Relaxed surfaces of K2HgSnS4 (I-42m)

Miller indices refer to the conventional cell with roughly a = 7.8 Å, c = 6.7 Å. A slab's termination, or an adsorbate's site, needn't be the most stable one. Unless it was free, the lattice is the bulk crystal's, which may come from another functional.

A (110) slab (3 Hg, 6 K, 12 S and 3 Sn atoms), relaxed in r2SCAN+rVV10:
24
Lattice="6.4119 0 0 -2.8252 5.756 0 0 0 31.8856" pbc="T T F"
K -0.293 4.18 8.179
S 0.708 1.156 8.474
Hg 2.382 2.152 10.054
Sn 6.177 0.11 10.491
S 4.262 3.605 10.526
S 1.017 5.576 10.542
S 0.785 1.424 12.203
K -0.523 4.409 13.177
K 4.112 1.536 13.291
S 2.591 4.284 14.085
Hg 0.004 0.07 15.943
S 2.523 0.684 15.943
S -0.624 2.635 15.943
Sn 1.762 2.983 15.943
S 2.591 4.284 17.8
K 4.112 1.536 18.594
K -0.523 4.409 18.708
S 0.785 1.424 19.682
S 1.017 5.576 21.344
Sn 6.177 0.11 21.395
S 4.262 3.605 21.36
Hg 2.382 2.152 21.831
S 0.708 1.156 23.412
K -0.293 4.18 23.706

A (110) slab (3 Hg, 6 K, 12 S and 3 Sn atoms), relaxed in r2SCAN+rVV10 with the first 11 atoms held:
24
Lattice="6.4119 0 0 -2.8252 5.756 0 0 0 31.0208" pbc="T T F"
S 0.819 1.314 12.357
K 4.103 1.439 13.222
K -0.516 4.317 13.222
S 2.612 4.192 14.087
Hg 0 0 15.943
S 2.55 0.583 15.943
S -0.601 2.546 15.943
Sn 1.793 2.878 15.943
S 2.612 4.192 17.799
K 4.103 1.439 18.664
K -0.516 4.317 18.664
S 0.548 0.879 7.856
K 3.587 1.695 8.147
K -0.059 3.967 8.147
Sn 0.116 0.186 10.203
S 4.383 3.541 10.459
S 1.247 5.495 10.459
Hg 2.01 3.226 11.421
S 0.823 1.321 19.314
Sn 0.066 0.105 21.223
S 4.29 3.521 21.285
S 1.27 5.403 21.285
Hg 1.874 3.007 21.877
S 0.815 1.308 23.159

A (100) slab (3 Hg, 6 K, 12 S and 3 Sn atoms), relaxed in r2SCAN+rVV10:
24
Lattice="6.782 0 0 0 7.696 0 0 0 25.8808" pbc="T T F"
S 1.883 1.397 7.795
S 4.899 6.299 7.795
Hg 0 0 8.705
Sn 3.391 0 9.074
K 0 3.848 9.097
K 3.391 3.848 9.34
S 4.985 1.315 10.318
S 1.797 6.381 10.318
S 1.544 2.526 11.64
S 5.238 5.17 11.64
K 0 0 12.94
K 3.391 0 12.94
Sn 0 3.848 12.94
Hg 3.391 3.848 12.94
S 5.238 2.526 14.24
S 1.544 5.17 14.24
S 1.797 1.315 15.563
S 4.985 6.381 15.563
K 3.391 3.848 16.54
Sn 3.391 0 16.807
K 0 3.848 16.784
Hg 0 0 17.176
S 4.899 1.397 18.086
S 1.883 6.299 18.086
